Relaxed structures: Fm-3m Au(111) on Fd-3m ZnAl2O4(111)

8 cells of Au(111) on 2 of ZnAl2O4(111), with [10-1] along [1-10]; the film is strained by −2.0% and −2.0% in the plane and +2.7% along its normal. The learned potential PET-MAD placed the film on the substrate, for up to three pairs of terminations. DFT then relaxed up to 6 Å on each side of the interface, with the rest of the substrate held and the rest of the film rigid, and the same atoms of each slab alone.

The interface (Al32Au40O64Zn16), relaxed in r2SCAN+rVV10:
152
Lattice="-2.85 4.9364 0 -8.5501 -4.9364 0 0 0 43.2" pbc="T T F"
Al -5.715 3.277 6.752
Zn -5.801 -3.349 7.336
Zn -2.774 1.69 7.405
O -2.883 -0.165 7.601
O -7 2.537 7.619
O -4.432 2.521 7.608
O -9.844 -2.392 7.824
O -7.229 -2.381 7.793
O -8.526 -0.133 7.796
O -5.674 0.014 7.895
O -0.029 -0.017 7.883
Al -8.518 -3.272 8.718
Al -9.942 -0.804 8.718
Al -7.149 -0.836 8.705
Al -4.36 -0.798 8.864
Al -1.331 -0.769 8.881
Al -5.722 1.559 8.866
O -2.847 -1.644 9.687
O -8.536 -1.638 9.785
O -7.304 -4.216 9.946
O -4.398 0.752 9.941
O -5.671 -1.467 9.969
O -1.295 0.715 9.966
O -6.956 0.76 9.971
O -2.877 3.458 9.966
Zn -5.745 -3.315 10.572
Zn -2.809 1.67 10.611
Al -8.531 -4.925 11.148
Al -5.725 -0.014 11.169
Zn -8.555 -1.647 11.686
Zn -2.846 -1.642 11.703
O -8.55 -3.478 12.398
O -10.137 -0.729 12.398
O -6.963 -0.729 12.398
O -4.437 -0.729 12.398
O -1.263 -0.729 12.398
O -5.7 1.459 12.398
O -5.7 -3.291 12.53
O -2.85 1.645 12.53
Al -7.125 -4.114 13.495
Al -5.7 -1.646 13.495
Al -7.125 0.823 13.495
Al -4.275 0.823 13.495
Al -1.425 0.823 13.495
Al -2.85 3.291 13.495
O -5.7 0 14.461
O 0 0 14.461
O -6.963 -2.562 14.593
O -4.437 -2.562 14.593
O -8.55 0.187 14.593
O -2.85 0.187 14.593
O -4.113 2.375 14.593
O -1.587 2.375 14.593
Zn -8.55 -1.645 15.241
Zn -2.85 -1.646 15.241
Al -5.7 -3.291 15.822
Al -2.85 1.645 15.822
Zn -5.7 0 16.404
Zn 0 0 16.404
O -6.963 -4.02 17.052
O -5.7 -1.833 17.052
O -7.287 0.916 17.052
O -4.113 0.916 17.052
O -1.587 0.916 17.052
O -2.85 3.104 17.052
O -8.55 -1.645 17.184
O -2.85 -1.646 17.184
Al -7.125 -2.468 18.149
Al -4.275 -2.468 18.149
Al -8.55 0 18.149
Al -2.85 0 18.149
Al -4.275 2.468 18.149
Al -1.425 2.468 18.149
O -5.7 -3.291 19.115
O -2.85 1.645 19.115
O -8.55 -3.104 19.247
O -9.813 -0.916 19.247
O -7.287 -0.916 19.247
O -4.113 -0.916 19.247
O -1.587 -0.916 19.247
O -5.7 1.833 19.247
Zn -5.703 -0.002 19.848
Zn -8.547 -4.935 19.949
Al -8.579 -1.662 20.487
Al -2.825 -1.631 20.453
Zn -5.738 -3.312 21.041
Zn -2.815 1.666 21.06
O -7.3 -2.385 21.703
O -4.124 -2.381 21.654
O -8.566 -0.193 21.703
O -2.839 -0.183 21.696
O -4.428 2.569 21.696
O -9.805 -2.369 21.757
O -5.705 -0.003 21.797
O 0 0 21.904
Al -7.166 -0.846 22.715
Al -4.244 -0.843 22.708
Al -5.702 1.683 22.708
Al -8.55 -3.305 22.923
Al -9.987 -0.815 22.924
Al -1.415 -0.816 22.914
O -2.889 -1.668 23.777
O -8.516 -1.626 23.841
O -5.696 -1.47 23.807
O -6.972 0.739 23.807
O -4.454 0.72 23.812
O -7.179 -4.144 23.865
O -1.323 0.752 23.897
O -2.861 3.415 23.896
Zn -2.883 1.628 24.36
Zn -5.655 -3.264 24.491
Al -5.719 -0.011 24.841
Au -8.555 -1.649 26.203
Au -2.897 -1.673 26.293
Au -10.031 0.789 26.462
Au -1.426 0.796 26.472
Au -2.872 3.301 26.475
Au -5.73 -1.683 26.802
Au -7.173 0.816 26.802
Au -4.244 0.84 26.769
Au -8.513 -3.249 28.858
Au -9.924 -0.805 28.861
Au -1.367 -0.785 28.911
Au -2.761 1.7 29.011
Au -5.704 -3.291 29.105
Au -7.118 -0.816 29.103
Au -4.189 -0.804 29.069
Au -5.644 1.716 29.068
Au -8.493 -4.9 31.425
Au -9.918 -2.432 31.425
Au -7.068 -2.432 31.425
Au -4.218 -2.432 31.425
Au -8.493 0.037 31.425
Au -5.643 0.037 31.425
Au -2.793 0.037 31.425
Au -4.218 2.505 31.425
Au -7.067 -4.08 33.867
Au -8.492 -1.612 33.867
Au -5.642 -1.612 33.867
Au -2.792 -1.612 33.867
Au -7.067 0.856 33.867
Au -4.216 0.856 33.867
Au -1.367 0.856 33.867
Au -2.792 3.325 33.867
Au -8.49 -3.254 36.372
Au -5.64 -3.254 36.372
Au -9.915 -0.785 36.372
Au -7.065 -0.785 36.372
Au -4.215 -0.785 36.372
Au -1.365 -0.785 36.372
Au -5.64 1.683 36.372
Au -2.79 1.683 36.372

The strained slab of Fm-3m Au(111) alone (Au40), relaxed in r2SCAN+rVV10:
40
Lattice="-2.85 4.9364 0 -8.5501 -4.9364 0 0 0 23.04" pbc="T T F"
Au -8.55 -1.668 6.657
Au -5.701 -1.668 6.657
Au -9.975 0.8 6.657
Au -7.126 0.801 6.657
Au -4.276 0.8 6.657
Au -1.425 0.8 6.657
Au -5.701 3.269 6.656
Au -2.85 3.268 6.657
Au -8.544 -3.289 9.123
Au -9.969 -0.821 9.123
Au -7.119 -0.821 9.122
Au -4.269 -0.822 9.123
Au -8.544 1.647 9.123
Au -5.694 1.646 9.123
Au -2.844 1.646 9.122
Au -4.269 4.114 9.123
Au -8.525 -4.912 11.524
Au -9.95 -2.444 11.524
Au -7.1 -2.444 11.524
Au -4.25 -2.444 11.524
Au -8.525 0.024 11.524
Au -5.675 0.024 11.524
Au -2.825 0.024 11.524
Au -4.25 2.492 11.524
Au -7.098 -4.092 13.967
Au -8.523 -1.624 13.967
Au -5.673 -1.624 13.967
Au -2.823 -1.624 13.967
Au -7.098 0.844 13.967
Au -4.248 0.844 13.967
Au -1.398 0.844 13.967
Au -2.823 3.312 13.967
Au -8.521 -3.266 16.472
Au -5.671 -3.266 16.472
Au -9.947 -0.798 16.472
Au -7.097 -0.798 16.472
Au -4.247 -0.798 16.472
Au -1.396 -0.798 16.472
Au -5.672 1.67 16.472
Au -2.821 1.671 16.472
